Relaxed structures from a DFT study of RhCl(PF3)2 adsorbed on Rh(111) precovered with 10.2 Si per nm²

They can include metastable forms and reference structures, such as a clean host or a free molecule. Learned potentials proposed many of the starting structures, and made any amorphous part.

A slab (ClF6P2Rh101Si16), relaxed in rev-vdW-DF2 with the first 50 atoms held:
126
Lattice="13.4753 0 0 -6.7377 11.67 0 0 0 27.5" pbc="T T F"
Rh 0 1.556 6
Rh 2.695 1.556 6
Rh 5.39 1.556 6
Rh 8.085 1.556 6
Rh 10.78 1.556 6
Rh -1.347 3.89 6
Rh 1.348 3.89 6
Rh 4.043 3.89 6
Rh 6.738 3.89 6
Rh 9.433 3.89 6
Rh -2.695 6.224 6
Rh 0 6.224 6
Rh 2.695 6.224 6
Rh 5.39 6.224 6
Rh 8.085 6.224 6
Rh -4.043 8.558 6
Rh -1.347 8.558 6
Rh 1.348 8.558 6
Rh 4.043 8.558 6
Rh 6.738 8.558 6
Rh -5.39 10.892 6
Rh -2.695 10.892 6
Rh 0 10.892 6
Rh 2.695 10.892 6
Rh 5.39 10.892 6
Rh 1.348 0.778 8.2
Rh 4.043 0.778 8.2
Rh 6.738 0.778 8.2
Rh 9.433 0.778 8.2
Rh 12.128 0.778 8.2
Rh 0 3.112 8.2
Rh 2.695 3.112 8.2
Rh 5.39 3.112 8.2
Rh 8.085 3.112 8.2
Rh 10.78 3.112 8.2
Rh -1.347 5.446 8.2
Rh 1.348 5.446 8.2
Rh 4.043 5.446 8.2
Rh 6.738 5.446 8.2
Rh 9.433 5.446 8.2
Rh -2.695 7.78 8.2
Rh 0 7.78 8.2
Rh 2.695 7.78 8.2
Rh 5.39 7.78 8.2
Rh 8.085 7.78 8.2
Rh -4.043 10.114 8.2
Rh -1.347 10.114 8.2
Rh 1.348 10.114 8.2
Rh 4.043 10.114 8.2
Rh 6.738 10.114 8.2
Rh 4.043 2.332 10.338
Rh 12.119 2.333 10.336
Rh 0.005 0.004 10.367
Rh 2.687 0 10.38
Rh 5.384 0 10.368
Rh 1.353 2.322 10.362
Rh 6.741 2.333 10.36
Rh 9.428 2.333 10.358
Rh 8.084 4.649 10.358
Rh -0.001 4.669 10.39
Rh 2.698 4.67 10.389
Rh 5.386 4.655 10.361
Rh 10.782 4.656 10.36
Rh -4.046 7.012 10.358
Rh -1.356 7.012 10.363
Rh 1.346 7.012 10.357
Rh 4.05 7.01 10.366
Rh 6.74 7.012 10.361
Rh 0.005 9.341 10.356
Rh 2.686 9.341 10.353
Rh 5.39 9.346 10.371
Rh 8.083 9.337 10.364
Rh -2.696 9.353 10.385
Rh 1.346 11.668 10.35
Rh 4.047 11.668 10.367
Rh 8.081 1.53 12.592
Rh -0.039 1.596 12.579
Rh 2.72 1.572 12.617
Rh 5.365 1.585 12.607
Rh 10.79 1.584 12.617
Rh -1.38 3.891 12.603
Rh 4.057 3.885 12.604
Rh -2.682 6.225 12.602
Rh -0.002 6.231 12.641
Rh 2.681 6.231 12.636
Rh 5.365 6.226 12.61
Rh 8.077 6.228 12.576
Rh -1.366 8.558 12.633
Rh 4.047 8.559 12.62
Rh -5.399 10.858 12.645
Rh 0.007 10.904 12.602
Rh 2.675 10.904 12.613
Rh 1.344 3.927 12.685
Rh 6.713 3.915 12.678
Rh 9.442 3.917 12.667
Rh -4.051 8.542 12.674
Rh 6.734 8.542 12.695
Rh 1.342 8.554 12.652
Rh -2.704 10.893 12.714
Rh 5.385 10.878 12.657
Si 1.319 2.365 14.344
Si -0.04 0.07 14.386
Si 6.75 2.289 14.443
Si 9.417 2.302 14.446
Si -1.404 5.345 14.439
Si 4.078 5.35 14.434
Si 5.476 0.027 14.48
Si 10.718 0.011 14.475
Si 8.086 4.791 14.453
Si 1.341 5.512 14.49
Si -2.625 7.74 14.477
Si 8.089 7.657 14.484
Si 5.284 7.763 14.483
Si 2.74 9.338 14.46
Si -0.045 9.353 14.458
Si -4.084 11.493 14.485
Rh 1.342 0.976 16.204
Cl -4.184 10.272 16.39
F 4.237 2.608 16.656
F 11.937 2.362 17.004
P 2.915 2.103 17.353
P -0.428 1.385 17.556
F 12.107 0.207 18.022
F 2.483 3.468 18.009
F 3.57 1.425 18.615
F -0.22 2.076 18.963

A slab (ClF6P2Rh101Si16), relaxed in rev-vdW-DF2 with the first 50 atoms held:
126
Lattice="13.4753 0 0 -6.7377 11.67 0 0 0 27.5" pbc="T T F"
Rh 0 1.556 6
Rh 2.695 1.556 6
Rh 5.39 1.556 6
Rh 8.085 1.556 6
Rh 10.78 1.556 6
Rh -1.347 3.89 6
Rh 1.348 3.89 6
Rh 4.043 3.89 6
Rh 6.738 3.89 6
Rh 9.433 3.89 6
Rh -2.695 6.224 6
Rh 0 6.224 6
Rh 2.695 6.224 6
Rh 5.39 6.224 6
Rh 8.085 6.224 6
Rh -4.043 8.558 6
Rh -1.347 8.558 6
Rh 1.348 8.558 6
Rh 4.043 8.558 6
Rh 6.738 8.558 6
Rh -5.39 10.892 6
Rh -2.695 10.892 6
Rh 0 10.892 6
Rh 2.695 10.892 6
Rh 5.39 10.892 6
Rh 1.348 0.778 8.2
Rh 4.043 0.778 8.2
Rh 6.738 0.778 8.2
Rh 9.433 0.778 8.2
Rh 12.128 0.778 8.2
Rh 0 3.112 8.2
Rh 2.695 3.112 8.2
Rh 5.39 3.112 8.2
Rh 8.085 3.112 8.2
Rh 10.78 3.112 8.2
Rh -1.347 5.446 8.2
Rh 1.348 5.446 8.2
Rh 4.043 5.446 8.2
Rh 6.738 5.446 8.2
Rh 9.433 5.446 8.2
Rh -2.695 7.78 8.2
Rh 0 7.78 8.2
Rh 2.695 7.78 8.2
Rh 5.39 7.78 8.2
Rh 8.085 7.78 8.2
Rh -4.043 10.114 8.2
Rh -1.347 10.114 8.2
Rh 1.348 10.114 8.2
Rh 4.043 10.114 8.2
Rh 6.738 10.114 8.2
Rh -1.342 2.327 10.35
Rh 8.08 9.339 10.347
Rh 0.003 0.009 10.372
Rh 2.69 0.01 10.374
Rh 5.387 0.002 10.361
Rh 8.083 -0.001 10.354
Rh 10.78 0.003 10.359
Rh 1.346 2.332 10.369
Rh 4.034 2.326 10.353
Rh 6.74 2.333 10.363
Rh 9.427 2.333 10.363
Rh -2.691 4.661 10.372
Rh 0.002 4.663 10.375
Rh 2.699 4.67 10.392
Rh 5.385 4.654 10.361
Rh 8.087 4.651 10.362
Rh -4.036 7.003 10.384
Rh -1.362 7.01 10.363
Rh 1.352 7.011 10.353
Rh 4.045 7.006 10.375
Rh 6.745 7.009 10.362
Rh -2.697 9.344 10.357
Rh 0.008 9.344 10.355
Rh 2.686 9.343 10.355
Rh 5.388 9.341 10.357
Rh 8.075 1.53 12.609
Rh 5.368 1.581 12.62
Rh 10.784 1.579 12.62
Rh -1.379 3.88 12.58
Rh 4.06 3.892 12.603
Rh -0.011 6.244 12.563
Rh 5.373 6.232 12.6
Rh 8.076 6.235 12.61
Rh -4.055 8.557 12.648
Rh -1.373 8.566 12.605
Rh 4.054 8.568 12.617
Rh -5.395 10.857 12.615
Rh -2.707 10.885 12.63
Rh 0.002 10.904 12.617
Rh 2.677 10.906 12.609
Rh 5.384 10.882 12.615
Rh -0.045 1.58 12.651
Rh 2.721 1.589 12.666
Rh 1.343 3.936 12.699
Rh 6.715 3.916 12.668
Rh 9.44 3.915 12.664
Rh -2.686 6.234 12.723
Rh 2.698 6.248 12.677
Rh 1.337 8.559 12.677
Rh 6.732 8.553 12.674
Si 9.423 2.304 14.449
Si 1.312 2.379 14.366
Si -1.312 5.309 14.401
Si 4.128 5.34 14.437
Si 1.303 5.603 14.417
Si -4.03 11.642 14.446
Si 6.703 11.62 14.433
Si 5.411 0.013 14.479
Si 10.755 0.007 14.475
Si 6.731 2.305 14.453
Si 8.086 4.766 14.459
Si 8.082 7.72 14.483
Si 5.291 7.768 14.475
Si -2.645 7.87 14.488
Si -0.08 9.34 14.461
Si 2.755 9.361 14.46
Cl 1.176 2.792 16.442
Rh -0.017 5.302 16.356
F -3.144 5.695 17.348
F 2.548 7.223 17.284
P -1.793 4.928 17.631
F 11.099 3.459 17.652
P 1.126 6.651 17.683
F 0.437 8.032 18.021
F -1.743 5.168 19.192
F 1.477 6.229 19.168

A slab (ClF6P2Rh101Si16), relaxed in rev-vdW-DF2 with the first 50 atoms held:
126
Lattice="13.4753 0 0 -6.7377 11.67 0 0 0 27.5" pbc="T T F"
Rh 0 1.556 6
Rh 2.695 1.556 6
Rh 5.39 1.556 6
Rh 8.085 1.556 6
Rh 10.78 1.556 6
Rh -1.347 3.89 6
Rh 1.348 3.89 6
Rh 4.043 3.89 6
Rh 6.738 3.89 6
Rh 9.433 3.89 6
Rh -2.695 6.224 6
Rh 0 6.224 6
Rh 2.695 6.224 6
Rh 5.39 6.224 6
Rh 8.085 6.224 6
Rh -4.043 8.558 6
Rh -1.347 8.558 6
Rh 1.348 8.558 6
Rh 4.043 8.558 6
Rh 6.738 8.558 6
Rh -5.39 10.892 6
Rh -2.695 10.892 6
Rh 0 10.892 6
Rh 2.695 10.892 6
Rh 5.39 10.892 6
Rh 1.348 0.778 8.2
Rh 4.043 0.778 8.2
Rh 6.738 0.778 8.2
Rh 9.433 0.778 8.2
Rh 12.128 0.778 8.2
Rh 0 3.112 8.2
Rh 2.695 3.112 8.2
Rh 5.39 3.112 8.2
Rh 8.085 3.112 8.2
Rh 10.78 3.112 8.2
Rh -1.347 5.446 8.2
Rh 1.348 5.446 8.2
Rh 4.043 5.446 8.2
Rh 6.738 5.446 8.2
Rh 9.433 5.446 8.2
Rh -2.695 7.78 8.2
Rh 0 7.78 8.2
Rh 2.695 7.78 8.2
Rh 5.39 7.78 8.2
Rh 8.085 7.78 8.2
Rh -4.043 10.114 8.2
Rh -1.347 10.114 8.2
Rh 1.348 10.114 8.2
Rh 4.043 10.114 8.2
Rh 6.738 10.114 8.2
Rh -5.39 9.338 10.348
Rh 0.004 0.011 10.375
Rh 2.69 0.009 10.37
Rh 5.389 0.004 10.357
Rh 8.086 -0.001 10.354
Rh 10.781 0.002 10.361
Rh -1.342 2.327 10.354
Rh 1.346 2.332 10.37
Rh 4.034 2.328 10.352
Rh 6.741 2.334 10.364
Rh 9.428 2.333 10.362
Rh -0.005 4.668 10.391
Rh 2.693 4.665 10.379
Rh 5.384 4.659 10.37
Rh 8.084 4.651 10.362
Rh 10.783 4.655 10.365
Rh -1.351 7.003 10.371
Rh 1.341 7.012 10.357
Rh 4.055 7.009 10.365
Rh 6.73 7.003 10.384
Rh 9.424 7.008 10.362
Rh -2.697 9.342 10.354
Rh 0.008 9.343 10.354
Rh 2.684 9.343 10.354
Rh 5.39 9.343 10.354
Rh 8.081 1.53 12.608
Rh 5.372 1.579 12.616
Rh 10.788 1.582 12.622
Rh -1.378 3.893 12.607
Rh 4.061 3.879 12.579
Rh -2.69 6.234 12.606
Rh 2.69 6.245 12.569
Rh 8.081 6.235 12.606
Rh -1.374 8.568 12.597
Rh 4.055 8.567 12.598
Rh -5.395 10.856 12.613
Rh -2.7 10.88 12.613
Rh 0.005 10.907 12.606
Rh 2.68 10.904 12.618
Rh 5.39 10.885 12.625
Rh -0.04 1.589 12.666
Rh 2.726 1.576 12.655
Rh 1.339 3.938 12.703
Rh 6.715 3.914 12.671
Rh 9.441 3.917 12.664
Rh -0.018 6.249 12.679
Rh 5.367 6.234 12.718
Rh -4.051 8.553 12.676
Rh 1.344 8.561 12.693
Rh 6.736 8.556 12.654
Si 1.369 2.378 14.364
Si -1.446 5.344 14.44
Si 3.994 5.307 14.401
Si 1.377 5.602 14.426
Si -4.012 11.612 14.434
Si 6.716 11.637 14.441
Si 5.405 0.011 14.476
Si 10.754 0.013 14.476
Si 6.733 2.298 14.451
Si 9.424 2.307 14.451
Si 8.079 4.771 14.46
Si 8.072 7.717 14.483
Si -2.6 7.781 14.473
Si 5.31 7.865 14.487
Si 2.78 9.338 14.463
Si -0.099 9.358 14.45
Cl 1.513 2.753 16.44
Rh 2.7 5.288 16.365
F 0.922 7.871 17.287
F 5.81 5.798 17.363
F 5.143 3.524 17.6
P 4.493 4.966 17.626
P 1.353 6.41 17.713
F -0.092 5.865 18.062
F 4.439 5.153 19.192
F 1.817 6.757 19.183

A slab (ClF6P2Rh101Si16), relaxed in rev-vdW-DF2 with the first 50 atoms held:
126
Lattice="13.4753 0 0 -6.7377 11.67 0 0 0 27.5" pbc="T T F"
Rh 0 1.556 6
Rh 2.695 1.556 6
Rh 5.39 1.556 6
Rh 8.085 1.556 6
Rh 10.78 1.556 6
Rh -1.347 3.89 6
Rh 1.348 3.89 6
Rh 4.043 3.89 6
Rh 6.738 3.89 6
Rh 9.433 3.89 6
Rh -2.695 6.224 6
Rh 0 6.224 6
Rh 2.695 6.224 6
Rh 5.39 6.224 6
Rh 8.085 6.224 6
Rh -4.043 8.558 6
Rh -1.347 8.558 6
Rh 1.348 8.558 6
Rh 4.043 8.558 6
Rh 6.738 8.558 6
Rh -5.39 10.892 6
Rh -2.695 10.892 6
Rh 0 10.892 6
Rh 2.695 10.892 6
Rh 5.39 10.892 6
Rh 1.348 0.778 8.2
Rh 4.043 0.778 8.2
Rh 6.738 0.778 8.2
Rh 9.433 0.778 8.2
Rh 12.128 0.778 8.2
Rh 0 3.112 8.2
Rh 2.695 3.112 8.2
Rh 5.39 3.112 8.2
Rh 8.085 3.112 8.2
Rh 10.78 3.112 8.2
Rh -1.347 5.446 8.2
Rh 1.348 5.446 8.2
Rh 4.043 5.446 8.2
Rh 6.738 5.446 8.2
Rh 9.433 5.446 8.2
Rh -2.695 7.78 8.2
Rh 0 7.78 8.2
Rh 2.695 7.78 8.2
Rh 5.39 7.78 8.2
Rh 8.085 7.78 8.2
Rh -4.043 10.114 8.2
Rh -1.347 10.114 8.2
Rh 1.348 10.114 8.2
Rh 4.043 10.114 8.2
Rh 6.738 10.114 8.2
Rh 8.08 -0.001 10.339
Rh 10.782 0.003 10.349
Rh -1.345 2.329 10.333
Rh 4.033 2.329 10.344
Rh 2.689 0.007 10.373
Rh 5.38 0.003 10.355
Rh 1.344 2.343 10.371
Rh 6.735 2.338 10.358
Rh 9.426 2.334 10.356
Rh -2.688 4.662 10.373
Rh 0.002 4.675 10.379
Rh 2.685 4.664 10.408
Rh 5.384 4.654 10.357
Rh 8.084 4.652 10.364
Rh -4.024 6.998 10.4
Rh -1.349 7.003 10.389
Rh 1.36 7.012 10.366
Rh 4.043 7.003 10.377
Rh 6.751 7.009 10.356
Rh -5.391 9.336 10.353
Rh -2.695 9.339 10.364
Rh 0.008 9.342 10.352
Rh 2.687 9.341 10.352
Rh 5.385 9.334 10.36
Rh -6.732 11.664 10.354
Rh -1.381 3.859 12.544
Rh 8.059 1.531 12.585
Rh -0.053 1.556 12.569
Rh 5.353 1.587 12.61
Rh 10.781 1.575 12.614
Rh 4.042 3.888 12.591
Rh 5.378 6.236 12.577
Rh 8.082 6.232 12.61
Rh 0.027 6.266 12.623
Rh -1.373 8.567 12.611
Rh 4.049 8.566 12.636
Rh -5.393 10.853 12.631
Rh -2.714 10.891 12.637
Rh -0.008 10.922 12.584
Rh 2.673 10.921 12.574
Rh 5.379 10.876 12.608
Rh 2.7 1.6 12.65
Rh 6.708 3.919 12.681
Rh 9.439 3.908 12.654
Rh 2.696 6.222 12.698
Rh -4.047 8.549 12.668
Rh 6.735 8.549 12.659
Rh 1.339 8.582 12.681
Rh 1.311 3.909 12.773
Rh -2.662 6.21 12.807
Si 1.212 2.204 14.426
Si 9.38 2.278 14.422
Si -1.151 5.232 14.391
Si 4.172 5.342 14.412
Si -0.098 9.418 14.44
Si 2.753 9.426 14.439
Si 6.688 11.619 14.423
Si 2.706 0.013 14.456
Si 5.401 0.038 14.476
Si 10.749 0.01 14.466
Si 6.72 2.299 14.45
Si 8.112 4.769 14.46
Si 8.072 7.716 14.484
Si 5.317 7.757 14.47
Si -2.628 7.887 14.515
Si 1.374 5.909 14.582
Rh 0.454 3.98 15.721
Cl 1.585 7.223 16.27
F 3.553 3.118 16.689
F 10.841 3.568 16.913
P -1.118 3.153 17.092
P 2.16 3.712 17.155
F 12.138 1.609 17.348
F 2.714 4.86 18.079
F 1.872 2.647 18.29
F -0.969 3.595 18.6
